Relaxed structures: C2/m Ti8Se3(001) on Fm-3m Cu(111)

2 cells of Ti8Se3(001) on 16 of Cu(111), with [010] along [2-31]; the film is strained by +4.1% and −2.8% in the plane and −0.3% along its normal. The learned potential PET-MAD placed the film on the substrate, for up to three pairs of terminations. DFT then relaxed up to 6 Å on each side of the interface, with the rest of the substrate held and the rest of the film rigid, and the same atoms of each slab alone.

The interface (96 Cu, 24 Se and 64 Ti atoms), relaxed in r2SCAN+rVV10:
184
Lattice="-1.262 6.5574 0 -12.6197 -4.3716 0 0 0 40.96" pbc="T T F"
Cu -11.357 -3.648 6.791
Cu -12.619 -1.462 6.791
Cu -10.095 -1.462 6.791
Cu -7.571 -1.462 6.791
Cu -5.047 -1.462 6.791
Cu -11.357 0.724 6.791
Cu -8.833 0.724 6.791
Cu -6.309 0.724 6.791
Cu -3.785 0.724 6.791
Cu -1.261 0.724 6.791
Cu -10.095 2.909 6.791
Cu -7.571 2.909 6.791
Cu -5.047 2.909 6.791
Cu -2.523 2.909 6.791
Cu -3.785 5.095 6.791
Cu -1.261 5.095 6.791
Cu -12.62 -2.92 8.819
Cu -10.096 -2.92 8.819
Cu -11.358 -0.734 8.819
Cu -8.834 -0.734 8.819
Cu -6.31 -0.734 8.819
Cu -3.786 -0.734 8.819
Cu -12.62 1.452 8.819
Cu -10.096 1.452 8.819
Cu -7.572 1.452 8.819
Cu -5.048 1.452 8.819
Cu -2.524 1.452 8.819
Cu -8.834 3.638 8.819
Cu -6.31 3.638 8.819
Cu -3.786 3.638 8.819
Cu -1.262 3.638 8.819
Cu -2.524 5.823 8.819
Cu -12.615 -4.369 10.851
Cu -11.353 -2.184 10.851
Cu -8.829 -2.184 10.851
Cu -6.305 -2.184 10.851
Cu -12.615 0.002 10.851
Cu -10.091 0.002 10.851
Cu -7.567 0.002 10.851
Cu -5.043 0.002 10.851
Cu -2.519 0.002 10.851
Cu -11.353 2.188 10.851
Cu -8.829 2.188 10.851
Cu -6.305 2.188 10.851
Cu -3.781 2.188 10.851
Cu -1.257 2.188 10.851
Cu -5.043 4.374 10.851
Cu -2.519 4.374 10.851
Cu -10.071 2.924 12.845
Cu -11.375 -3.631 12.864
Cu -5.047 -1.452 12.916
Cu -12.635 -1.442 12.884
Cu -10.082 -1.425 12.873
Cu -7.56 -1.434 12.909
Cu -8.808 0.73 12.883
Cu -6.286 0.731 12.911
Cu -1.294 0.709 12.903
Cu -11.367 0.751 12.863
Cu -7.552 2.93 12.896
Cu -2.539 2.893 12.93
Cu -3.801 5.079 12.936
Cu -1.293 5.091 12.895
Cu -3.794 0.72 12.954
Cu -5.047 2.906 12.953
Cu -10.053 -2.902 14.807
Cu -10.075 1.452 14.846
Cu -12.675 -2.911 14.866
Cu -11.346 -0.679 14.873
Cu -12.657 1.464 14.874
Cu -7.534 1.481 14.907
Cu -8.831 3.685 14.905
Cu -3.804 -0.758 15.014
Cu -8.822 -0.697 15.005
Cu -6.3 -0.707 15
Cu -2.566 1.426 15.04
Cu -3.788 3.598 15.047
Cu -1.291 3.631 14.963
Cu -6.316 3.679 15.009
Cu -2.559 5.798 14.998
Cu -5.06 1.453 15.08
Cu -11.323 -2.207 16.713
Cu -11.326 2.201 16.792
Cu -8.879 2.196 16.819
Cu -12.573 -0.024 16.936
Cu -13.845 2.187 16.921
Cu -8.895 -2.172 17.038
Cu -1.276 2.135 16.995
Cu -6.473 -2.151 17.084
Cu -2.55 -0.063 17.098
Cu -10.089 0.031 17.142
Cu -7.529 0.146 17.055
Cu -6.388 2.335 17.086
Cu -2.518 4.314 17.109
Cu -5.035 -0.115 17.166
Cu -4.949 4.323 17.166
Cu -3.834 2.075 17.332
Ti -11.489 -1.669 19.024
Ti -12.118 1.608 19.034
Se -1.165 3.948 19.249
Ti -6.411 4.523 19.245
Ti -7.801 -0.944 19.304
Se -0.52 0.653 19.259
Ti -5.805 1.221 19.258
Ti -8.432 2.391 19.258
Ti -3.151 0.15 19.794
Ti -3.756 3.37 19.799
Se -9.424 -2.957 19.881
Se -10.048 0.325 19.876
Ti -1.061 2.251 21.197
Ti -1.686 5.531 21.199
Ti -5.54 -0.394 21.376
Ti -6.179 2.882 21.372
Ti -7.52 -2.539 21.632
Ti -8.14 0.757 21.614
Ti -10.186 -1.409 21.796
Ti -10.812 1.863 21.809
Ti -3.67 1.707 22.092
Ti -4.306 4.992 22.074
Se -11.769 -3.459 22.395
Se -12.403 -0.182 22.394
Se -6.156 1.204 23.334
Se -6.786 4.482 23.334
Ti -1.644 0.419 23.437
Ti -2.279 3.701 23.434
Ti -7.723 -0.847 23.965
Ti -8.355 2.431 23.963
Ti -9.723 -3.018 24.078
Ti -10.354 0.261 24.078
Ti -12.306 -1.893 24.319
Ti -12.937 1.385 24.319
Ti -4.293 -0.074 24.546
Ti -4.924 3.205 24.546
Ti -2.425 1.977 25.497
Ti -3.056 5.256 25.497
Se -7.834 -2.57 25.91
Se -8.465 0.709 25.91
Ti -12.518 -3.6 26.41
Ti -13.149 -0.322 26.41
Ti -10.071 -1.37 26.456
Se -4.927 1.451 26.479
Ti -10.702 1.909 26.456
Se -5.558 4.73 26.479
Ti -6.552 -0.604 27.064
Ti -7.183 2.675 27.064
Ti -3.14 0.106 27.873
Ti -3.771 3.384 27.873
Se -1.457 2.157 27.96
Se -2.088 5.436 27.96
Se -10.682 -3.218 28.209
Se -11.313 0.061 28.209
Ti -8.057 -2.638 28.615
Ti -8.688 0.641 28.615
Ti -5.665 1.284 28.969
Ti -6.296 4.563 28.969
Ti -0.158 0.713 29.665
Ti -0.789 3.991 29.665
Ti -10.327 -1.441 30.023
Ti -10.958 1.838 30.023
Ti -2.73 1.871 30.254
Ti -3.361 5.149 30.254
Ti -6.981 -0.712 30.418
Ti -7.612 2.567 30.418
Se -4.266 -0.138 30.492
Se -4.897 3.14 30.492
Se -11.011 -3.29 31.723
Ti -8.378 -2.716 31.683
Se -11.642 -0.011 31.723
Ti -9.009 0.563 31.683
Ti -0.579 2.346 31.949
Ti -1.209 5.625 31.949
Ti -5.636 1.287 32.169
Ti -6.267 4.566 32.169
Ti -2.579 0.221 32.664
Ti -3.21 3.499 32.664
Ti -7.236 -0.756 33.311
Ti -7.867 2.523 33.311
Ti -10.28 -1.45 33.356
Ti -10.911 1.828 33.356
Ti -12.182 -3.544 34.033
Ti -12.813 -0.265 34.033
Se -4.806 -0.25 34.006
Se -5.437 3.029 34.006
Se -1.78 2.09 34.29
Se -2.411 5.368 34.29

The strained slab of C2/m Ti8Se3(001) alone (24 Se and 64 Ti atoms), relaxed in r2SCAN+rVV10:
88
Lattice="-1.262 6.5574 0 -12.6197 -4.3716 0 0 0 28.8" pbc="T T F"
Se -0.651 0.642 6.763
Se -1.283 3.921 6.763
Ti -11.671 -1.706 6.981
Ti -5.699 1.28 7.008
Ti -12.302 1.573 6.981
Ti -6.329 4.547 7.007
Ti -7.653 -0.87 7.162
Ti -8.283 2.411 7.162
Se -9.405 -2.945 7.348
Se -10.036 0.333 7.347
Ti -3.097 0.125 7.824
Ti -3.732 3.405 7.824
Ti -1.079 2.249 8.804
Ti -1.71 5.527 8.804
Ti -5.581 -0.392 9.079
Ti -6.213 2.887 9.084
Ti -7.581 -2.54 9.306
Ti -8.212 0.738 9.305
Ti -10.248 -1.42 9.357
Ti -10.879 1.858 9.357
Ti -3.703 1.714 9.902
Ti -4.334 4.994 9.904
Se -11.8 -3.461 10.052
Se -12.431 -0.183 10.052
Se -6.222 1.196 11.033
Se -6.853 4.476 11.033
Ti -1.645 0.425 11.123
Ti -2.276 3.703 11.124
Ti -7.785 -0.853 11.636
Ti -8.416 2.426 11.636
Ti -9.767 -3.022 11.747
Ti -10.398 0.257 11.747
Ti -12.349 -1.897 11.988
Ti -12.98 1.382 11.988
Ti -4.336 -0.078 12.216
Ti -4.967 3.201 12.216
Ti -2.469 1.973 13.167
Ti -3.1 5.252 13.167
Se -7.877 -2.574 13.579
Se -8.508 0.705 13.579
Ti -12.561 -3.604 14.079
Ti -10.114 -1.374 14.125
Ti -13.192 -0.326 14.079
Se -4.971 1.447 14.148
Ti -10.745 1.905 14.125
Se -5.601 4.726 14.148
Ti -6.595 -0.608 14.734
Ti -7.226 2.671 14.734
Ti -3.183 0.102 15.543
Ti -3.814 3.38 15.543
Se -1.501 2.153 15.63
Se -2.132 5.432 15.63
Se -10.726 -3.222 15.878
Se -11.356 0.057 15.878
Ti -8.1 -2.642 16.284
Ti -8.731 0.637 16.284
Ti -5.709 1.281 16.638
Ti -6.34 4.559 16.638
Ti -0.202 0.709 17.335
Ti -0.833 3.987 17.335
Ti -10.37 -1.445 17.692
Ti -11.001 1.834 17.692
Ti -2.773 1.867 17.924
Ti -3.404 5.145 17.924
Ti -7.024 -0.715 18.087
Ti -7.655 2.563 18.087
Se -4.309 -0.142 18.162
Se -4.941 3.136 18.162
Se -11.054 -3.294 19.392
Ti -8.421 -2.72 19.352
Se -11.685 -0.015 19.392
Ti -9.053 0.559 19.352
Ti -0.622 2.342 19.619
Ti -1.253 5.621 19.619
Ti -5.679 1.283 19.838
Ti -6.31 4.562 19.838
Ti -2.622 0.217 20.334
Ti -3.253 3.495 20.334
Ti -10.324 -1.454 21.025
Ti -7.279 -0.759 20.98
Ti -10.955 1.824 21.025
Ti -7.91 2.519 20.98
Ti -12.226 -3.548 21.703
Ti -12.857 -0.269 21.703
Se -4.849 -0.254 21.675
Se -5.48 3.025 21.675
Se -1.823 2.086 21.96
Se -2.454 5.364 21.96

The interface (96 Cu, 24 Se and 64 Ti atoms), relaxed in r2SCAN+rVV10:
184
Lattice="-1.262 6.5574 0 -12.6197 -4.3716 0 0 0 40.32" pbc="T T F"
Cu -11.357 -3.648 6.585
Cu -12.619 -1.462 6.585
Cu -10.095 -1.462 6.585
Cu -7.571 -1.462 6.585
Cu -5.047 -1.462 6.585
Cu -11.357 0.724 6.585
Cu -8.833 0.724 6.585
Cu -6.309 0.724 6.585
Cu -3.785 0.724 6.585
Cu -1.261 0.724 6.585
Cu -10.095 2.909 6.585
Cu -7.571 2.909 6.585
Cu -5.047 2.909 6.585
Cu -2.523 2.909 6.585
Cu -3.785 5.095 6.585
Cu -1.261 5.095 6.585
Cu -12.62 -2.92 8.612
Cu -10.096 -2.92 8.612
Cu -11.358 -0.734 8.612
Cu -8.834 -0.734 8.612
Cu -6.31 -0.734 8.612
Cu -3.786 -0.734 8.612
Cu -12.62 1.452 8.612
Cu -10.096 1.452 8.612
Cu -7.572 1.452 8.612
Cu -5.048 1.452 8.612
Cu -2.524 1.452 8.612
Cu -8.834 3.638 8.612
Cu -6.31 3.638 8.612
Cu -3.786 3.638 8.612
Cu -1.262 3.638 8.612
Cu -2.524 5.823 8.612
Cu -12.615 -4.369 10.645
Cu -11.353 -2.184 10.645
Cu -8.829 -2.184 10.645
Cu -6.305 -2.184 10.645
Cu -12.615 0.002 10.645
Cu -10.091 0.002 10.645
Cu -7.567 0.002 10.645
Cu -5.043 0.002 10.645
Cu -2.519 0.002 10.645
Cu -11.353 2.188 10.645
Cu -8.829 2.188 10.645
Cu -6.305 2.188 10.645
Cu -3.781 2.188 10.645
Cu -1.257 2.188 10.645
Cu -5.043 4.374 10.645
Cu -2.519 4.374 10.645
Cu -11.358 -3.617 12.684
Cu -12.638 -1.45 12.674
Cu -7.532 -1.464 12.692
Cu -5.039 -1.464 12.749
Cu -10.09 -1.435 12.662
Cu -8.811 0.745 12.663
Cu -6.305 0.706 12.723
Cu -3.788 0.719 12.71
Cu -1.259 0.729 12.696
Cu -11.362 0.756 12.662
Cu -7.554 2.902 12.713
Cu -5.048 2.909 12.718
Cu -2.535 2.921 12.702
Cu -10.079 2.953 12.657
Cu -3.795 5.105 12.716
Cu -1.27 5.112 12.687
Cu -8.766 -0.71 14.643
Cu -10.059 1.523 14.624
Cu -12.62 -2.888 14.742
Cu -10.055 -2.868 14.7
Cu -11.379 -0.7 14.65
Cu -2.519 1.449 14.731
Cu -12.626 1.497 14.707
Cu -1.288 3.672 14.736
Cu -3.81 -0.728 14.825
Cu -7.548 1.437 14.805
Cu -5.068 1.428 14.757
Cu -8.785 3.637 14.76
Cu -6.314 3.622 14.812
Cu -3.812 3.654 14.774
Cu -2.538 5.826 14.761
Cu -6.299 -0.755 14.887
Cu -10.044 0.058 16.489
Cu -11.286 -2.131 16.689
Cu -8.735 -2.059 16.733
Cu -12.607 0.044 16.704
Cu -3.796 2.149 16.724
Cu -11.288 2.221 16.662
Cu -1.256 2.232 16.744
Cu -2.564 0.009 16.829
Cu -0.016 0.034 16.755
Cu -8.794 2.176 16.881
Cu -6.249 2.183 16.898
Cu -5.091 4.367 16.947
Cu -2.589 4.361 16.85
Cu -5.085 0.014 17.047
Cu -7.54 0.051 17.016
Cu -7.554 4.305 17.048
Ti -9.429 -0.051 18.883
Se -11.703 1.219 18.923
Ti -10.053 3.25 18.911
Se -11.072 -2.075 19.042
Se -1.229 0.009 19.037
Se -1.852 3.265 19.03
Ti -4.484 2.77 19.133
Ti -3.79 -0.613 19.216
Ti -6.693 -1.137 19.333
Ti -7.363 2.09 19.265
Ti -11.721 -3.932 20.617
Ti -12.354 -0.609 20.616
Ti -2.315 1.495 20.801
Ti -2.911 4.767 20.795
Ti -9.553 -1.741 21.117
Se -7.979 0.291 21.103
Ti -5.361 0.872 21.075
Ti -10.21 1.539 21.092
Se -8.603 3.555 21.1
Ti -6 4.076 21.122
Se -0.94 0.069 22.483
Se -1.562 3.346 22.487
Ti -3.584 -0.485 22.621
Ti -4.198 2.786 22.644
Ti -12.022 -2.293 22.842
Ti -12.656 0.99 22.842
Ti -6.811 -1.178 22.919
Ti -7.434 2.098 22.925
Ti -10.005 -0.149 23.303
Ti -10.634 3.125 23.306
Ti -2.232 1.512 24.042
Ti -2.863 4.79 24.042
Ti -5.274 0.87 24.396
Ti -5.905 4.148 24.396
Se -7.895 0.295 24.8
Se -8.526 3.574 24.8
Se -10.659 -1.99 25.049
Se -11.29 1.289 25.049
Ti -12.348 -4.043 25.139
Ti -12.979 -0.765 25.139
Ti -3.134 -0.377 25.944
Ti -3.765 2.902 25.944
Se -1.508 1.677 26.535
Se -2.139 4.956 26.535
Ti -6.653 -1.141 26.552
Ti -9.728 -0.094 26.598
Ti -7.284 2.138 26.552
Ti -10.359 3.185 26.598
Se -5.046 0.936 27.099
Se -5.677 4.215 27.099
Ti -11.628 -2.165 27.516
Ti -12.259 1.114 27.516
Ti -0.873 0.158 28.471
Ti -1.503 3.437 28.471
Ti -8.893 -1.663 28.69
Ti -9.524 1.616 28.69
Ti -6.947 0.493 28.927
Ti -7.578 3.771 28.927
Ti -4.325 -0.617 29.053
Ti -4.957 2.662 29.053
Ti -10.781 -3.705 29.567
Ti -11.412 -0.427 29.567
Se -2.757 1.432 29.636
Se -3.388 4.711 29.636
Se -8.947 0.055 30.613
Se -9.578 3.333 30.613
Ti -12.904 -2.427 30.724
Ti -13.535 0.852 30.724
Ti -6.761 -1.184 31.293
Ti -4.765 0.962 31.33
Ti -7.392 2.094 31.293
Ti -5.396 4.241 31.33
Ti -2.141 -0.159 31.559
Ti -2.772 3.12 31.559
Ti -10.215 -1.889 31.809
Ti -10.846 1.39 31.809
Ti -12.231 -3.995 32.825
Ti -12.862 -0.717 32.825
Ti -4.175 -0.642 33.448
Se -6.566 0.563 33.351
Ti -4.806 2.636 33.448
Se -7.197 3.841 33.351
Ti -8.207 -1.477 33.674
Ti -2.185 1.516 33.658
Ti -8.838 1.802 33.674
Ti -2.816 4.795 33.658
Se -10.455 -0.221 33.84
Se -11.086 3.058 33.84

The strained slab of C2/m Ti8Se3(001) alone (24 Se and 64 Ti atoms), relaxed in r2SCAN+rVV10:
88
Lattice="-1.262 6.5574 0 -12.6197 -4.3716 0 0 0 28.8" pbc="T T F"
Se -10.945 -2.024 6.831
Se -11.576 1.255 6.831
Ti -9.345 0.003 7.079
Se -1.308 0.009 7.084
Ti -9.976 3.281 7.079
Se -1.939 3.288 7.084
Ti -6.792 -1.177 7.745
Ti -7.423 2.102 7.745
Ti -3.723 -0.492 7.774
Ti -4.353 2.787 7.774
Ti -11.751 -3.899 8.519
Ti -12.382 -0.621 8.519
Ti -2.174 1.539 8.934
Ti -2.805 4.817 8.934
Ti -9.685 -1.751 9.157
Ti -10.316 1.527 9.157
Se -8.132 0.262 9.385
Ti -5.525 0.828 9.426
Se -8.763 3.541 9.385
Ti -6.156 4.106 9.426
Se -0.849 0.105 10.62
Se -1.48 3.384 10.62
Ti -3.526 -0.453 10.669
Ti -4.157 2.826 10.669
Ti -11.934 -2.259 10.878
Ti -12.565 1.02 10.878
Ti -6.871 -1.176 11.115
Ti -7.502 2.102 11.115
Ti -9.984 -0.127 11.429
Ti -10.615 3.152 11.429
Ti -2.221 1.535 12.163
Ti -2.852 4.814 12.163
Ti -5.262 0.893 12.518
Ti -5.893 4.172 12.518
Se -7.883 0.319 12.921
Se -8.514 3.598 12.921
Se -10.648 -1.966 13.17
Se -11.278 1.312 13.17
Ti -12.336 -4.02 13.261
Ti -12.967 -0.741 13.261
Ti -3.122 -0.353 14.065
Ti -3.753 2.925 14.065
Ti -6.641 -1.117 14.673
Ti -9.716 -0.07 14.719
Se -1.497 1.701 14.656
Ti -7.272 2.162 14.673
Ti -10.347 3.209 14.719
Se -2.128 4.98 14.656
Se -5.034 0.96 15.22
Se -5.665 4.239 15.22
Ti -11.616 -2.141 15.638
Ti -12.247 1.138 15.638
Ti -0.861 0.182 16.592
Ti -1.492 3.46 16.592
Ti -8.881 -1.639 16.812
Ti -9.512 1.64 16.812
Ti -6.935 0.516 17.049
Ti -7.566 3.795 17.049
Ti -4.314 -0.593 17.174
Ti -4.945 2.686 17.174
Ti -10.769 -3.682 17.689
Ti -11.4 -0.403 17.689
Se -2.745 1.456 17.757
Se -3.376 4.735 17.757
Se -8.936 0.078 18.734
Se -9.567 3.357 18.734
Ti -12.893 -2.403 18.846
Ti -13.524 0.875 18.846
Ti -6.749 -1.161 19.415
Ti -7.38 2.118 19.415
Ti -4.753 0.986 19.451
Ti -5.384 4.264 19.451
Ti -2.129 -0.135 19.68
Ti -2.76 3.143 19.68
Ti -10.203 -1.865 19.93
Ti -10.834 1.414 19.93
Ti -12.219 -3.971 20.946
Ti -12.85 -0.693 20.946
Se -6.554 0.586 21.473
Se -7.185 3.865 21.473
Ti -4.163 -0.619 21.569
Ti -4.794 2.66 21.569
Ti -8.195 -1.453 21.796
Ti -2.174 1.54 21.779
Ti -8.826 1.826 21.796
Ti -2.805 4.819 21.779
Se -10.443 -0.197 21.961
Se -11.074 3.081 21.961

The interface (96 Cu, 24 Se and 64 Ti atoms), relaxed in r2SCAN+rVV10:
184
Lattice="-1.262 6.5574 0 -12.6197 -4.3716 0 0 0 40.96" pbc="T T F"
Cu -11.357 -3.648 6.625
Cu -12.619 -1.462 6.625
Cu -10.095 -1.462 6.625
Cu -7.571 -1.462 6.625
Cu -5.047 -1.462 6.625
Cu -11.357 0.724 6.625
Cu -8.833 0.724 6.625
Cu -6.309 0.724 6.625
Cu -3.785 0.724 6.625
Cu -1.261 0.724 6.625
Cu -10.095 2.909 6.625
Cu -7.571 2.909 6.625
Cu -5.047 2.909 6.625
Cu -2.523 2.909 6.625
Cu -3.785 5.095 6.625
Cu -1.261 5.095 6.625
Cu -12.62 -2.92 8.652
Cu -10.096 -2.92 8.652
Cu -11.358 -0.734 8.652
Cu -8.834 -0.734 8.652
Cu -6.31 -0.734 8.652
Cu -3.786 -0.734 8.652
Cu -12.62 1.452 8.652
Cu -10.096 1.452 8.652
Cu -7.572 1.452 8.652
Cu -5.048 1.452 8.652
Cu -2.524 1.452 8.652
Cu -8.834 3.638 8.652
Cu -6.31 3.638 8.652
Cu -3.786 3.638 8.652
Cu -1.262 3.638 8.652
Cu -2.524 5.823 8.652
Cu -12.615 -4.369 10.685
Cu -11.353 -2.184 10.685
Cu -8.829 -2.184 10.685
Cu -6.305 -2.184 10.685
Cu -12.615 0.002 10.685
Cu -10.091 0.002 10.685
Cu -7.567 0.002 10.685
Cu -5.043 0.002 10.685
Cu -2.519 0.002 10.685
Cu -11.353 2.188 10.685
Cu -8.829 2.188 10.685
Cu -6.305 2.188 10.685
Cu -3.781 2.188 10.685
Cu -1.257 2.188 10.685
Cu -5.043 4.374 10.685
Cu -2.519 4.374 10.685
Cu -11.348 -3.611 12.679
Cu -10.041 -1.458 12.677
Cu -12.63 -1.429 12.68
Cu -1.296 0.745 12.711
Cu -11.332 0.758 12.689
Cu -10.053 2.906 12.72
Cu -2.564 2.919 12.728
Cu -1.281 5.137 12.689
Cu -7.537 -1.453 12.76
Cu -5.055 -1.474 12.794
Cu -8.808 0.735 12.758
Cu -6.298 0.711 12.815
Cu -3.812 0.712 12.768
Cu -7.544 2.897 12.755
Cu -5.055 2.893 12.804
Cu -3.817 5.085 12.759
Cu -11.262 -0.735 14.603
Cu -12.608 -2.892 14.66
Cu -10.033 -2.934 14.692
Cu -12.589 1.501 14.658
Cu -1.307 3.694 14.661
Cu -2.575 5.859 14.743
Cu -8.789 -0.703 14.788
Cu -10.085 1.464 14.826
Cu -2.588 1.483 14.792
Cu -8.776 3.632 14.776
Cu -3.842 -0.755 14.873
Cu -7.557 1.443 14.88
Cu -6.322 3.642 14.893
Cu -3.85 3.635 14.91
Cu -6.309 -0.723 14.979
Cu -5.051 1.432 14.957
Cu -12.477 -0.021 16.484
Cu -11.249 -2.167 16.627
Cu -1.154 2.204 16.606
Cu -8.81 -2.179 16.706
Cu -13.781 2.162 16.662
Cu -2.651 0.035 16.795
Cu -2.51 4.384 16.761
Cu -10.068 -0.008 16.883
Cu -8.844 2.236 16.912
Cu -6.375 -2.144 17.04
Cu -6.393 2.227 16.954
Cu -11.328 2.202 17.058
Cu -7.624 0.031 17.186
Cu -3.919 2.244 17.161
Cu -5.179 4.405 17.175
Cu -5.101 0.076 17.293
Se -1.911 2.757 18.748
Se -2.544 6.066 18.72
Ti -12.247 -2.859 18.776
Ti -12.917 0.487 18.764
Ti -8.842 -2.121 19.132
Ti -9.473 1.152 19.164
Ti -5.333 -1.381 19.536
Ti -5.942 1.871 19.495
Ti -3.366 0.756 19.609
Ti -3.947 4.025 19.625
Se -10.998 -0.867 19.842
Se -11.602 2.408 19.861
Se -7.529 -0.143 20.269
Se -8.147 3.134 20.254
Ti -0.87 2.975 21.031
Ti -1.474 6.276 21.007
Ti -11.006 -2.574 21.794
Ti -11.635 0.694 21.79
Ti -3.04 -0.867 21.882
Ti -3.666 2.412 21.894
Ti -5.582 0.292 22.033
Ti -6.211 3.564 22.035
Ti -7.585 -1.873 22.243
Ti -8.218 1.41 22.247
Se -9.746 -0.629 22.926
Se -10.379 2.65 22.926
Ti -1.142 1.227 22.986
Ti -1.776 4.518 22.972
Se -3.611 0.747 23.875
Se -4.242 4.026 23.875
Ti -12.26 -1.17 23.979
Ti -12.891 2.109 23.979
Ti -5.172 -1.302 24.484
Ti -5.803 1.976 24.484
Ti -7.784 -0.195 24.609
Ti -8.414 3.083 24.609
Ti -9.735 -2.349 24.85
Ti -10.366 0.93 24.85
Ti -1.722 -0.529 25.077
Ti -2.353 2.749 25.077
Ti -12.474 -2.85 26.028
Ti -13.105 0.428 26.028
Se -5.894 0.253 26.441
Se -6.525 3.531 26.441
Ti -10.578 -0.778 26.941
Ti -11.209 2.501 26.941
Ti -7.5 -1.826 26.987
Se -2.356 0.995 27.01
Ti -8.131 1.453 26.987
Se -2.987 4.274 27.01
Ti -3.981 -1.06 27.596
Ti -4.612 2.219 27.596
Ti -1.2 2.928 28.404
Ti -1.831 6.207 28.404
Se -11.506 -2.671 28.491
Se -12.137 0.608 28.491
Se -8.742 -0.395 28.74
Se -9.373 2.884 28.74
Ti -6.117 0.185 29.146
Ti -6.748 3.463 29.146
Ti -3.071 0.829 29.445
Ti -3.701 4.108 29.445
Ti -10.824 -0.833 30.269
Ti -11.455 2.446 30.269
Ti -7.75 -1.89 30.578
Ti -8.381 1.389 30.578
Ti -12.767 -2.957 30.774
Ti -13.398 0.322 30.774
Ti -4.397 -1.168 30.904
Ti -5.028 2.111 30.904
Se -2.329 2.678 30.946
Se -2.96 5.957 30.946
Ti -6.381 0.113 32.191
Ti -7.012 3.391 32.191
Se -9.037 -0.45 32.346
Se -9.668 2.829 32.346
Ti -10.659 -2.484 32.529
Ti -11.29 0.794 32.529
Ti -3.033 0.826 32.626
Ti -3.664 4.104 32.626
Ti -0.657 3.041 32.993
Ti -1.288 6.32 32.993
Ti -7.395 -1.821 33.758
Ti -4.571 -1.215 33.813
Ti -8.026 1.458 33.758
Ti -5.202 2.064 33.813
Se -2.094 -0.694 34.467
Se -2.725 2.584 34.467

The strained slab of C2/m Ti8Se3(001) alone (24 Se and 64 Ti atoms), relaxed in r2SCAN+rVV10:
88
Lattice="-1.262 6.5574 0 -12.6197 -4.3716 0 0 0 30.24" pbc="T T F"
Se -2.03 2.767 6.982
Se -2.66 6.046 6.982
Ti -12.497 -2.875 7.481
Ti -13.128 0.402 7.481
Se -11.058 -0.878 8.345
Se -11.69 2.401 8.344
Ti -8.835 -2.125 8.458
Ti -9.466 1.154 8.458
Ti -2.772 0.909 8.665
Ti -3.403 4.188 8.665
Ti -4.962 -1.321 8.853
Se -7.307 -0.104 8.94
Ti -5.593 1.958 8.853
Se -7.938 3.174 8.94
Ti -0.857 2.995 9.462
Ti -1.487 6.273 9.462
Ti -10.959 -2.563 10.37
Ti -11.59 0.717 10.37
Ti -3.018 -0.84 10.723
Ti -3.649 2.439 10.723
Ti -7.628 -1.872 10.943
Ti -8.259 1.407 10.943
Ti -5.622 0.281 10.951
Ti -6.253 3.56 10.951
Ti -1.186 1.232 11.559
Ti -1.817 4.51 11.559
Se -9.793 -0.629 11.677
Se -10.424 2.649 11.677
Se -3.613 0.756 12.637
Se -4.244 4.035 12.637
Ti -12.262 -1.161 12.74
Ti -12.893 2.118 12.74
Ti -5.174 -1.294 13.245
Ti -5.805 1.985 13.245
Ti -7.785 -0.186 13.371
Ti -8.416 3.092 13.371
Ti -9.737 -2.34 13.611
Ti -10.368 0.939 13.611
Ti -1.724 -0.521 13.839
Ti -2.354 2.758 13.839
Ti -12.476 -2.841 14.79
Ti -13.107 0.437 14.79
Se -5.896 0.262 15.203
Se -6.527 3.54 15.203
Ti -7.502 -1.817 15.748
Ti -10.58 -0.769 15.703
Ti -8.133 1.462 15.748
Ti -11.211 2.51 15.703
Se -2.358 1.004 15.771
Se -2.989 4.283 15.771
Ti -3.983 -1.051 16.357
Ti -4.614 2.228 16.357
Ti -1.202 2.937 17.166
Ti -1.833 6.216 17.166
Se -11.508 -2.662 17.253
Se -12.139 0.617 17.253
Se -8.744 -0.386 17.501
Se -9.375 2.893 17.501
Ti -6.119 0.194 17.907
Ti -6.75 3.472 17.907
Ti -3.072 0.838 18.206
Ti -3.703 4.117 18.206
Ti -10.826 -0.824 19.03
Ti -11.457 2.455 19.03
Ti -7.751 -1.881 19.339
Ti -8.382 1.398 19.339
Ti -12.768 -2.947 19.535
Ti -13.399 0.331 19.535
Ti -4.398 -1.159 19.666
Ti -5.029 2.119 19.666
Se -2.331 2.687 19.708
Se -2.962 5.966 19.708
Ti -6.383 0.122 20.952
Ti -7.014 3.401 20.952
Se -9.039 -0.441 21.107
Se -9.67 2.838 21.107
Ti -10.661 -2.475 21.29
Ti -11.292 0.803 21.29
Ti -3.035 0.835 21.387
Ti -3.666 4.113 21.387
Ti -0.659 3.05 21.755
Ti -1.29 6.329 21.755
Ti -7.397 -1.812 22.519
Ti -8.028 1.467 22.519
Ti -4.573 -1.206 22.575
Ti -5.204 2.073 22.575
Se -2.095 -0.685 23.229
Se -2.726 2.593 23.229
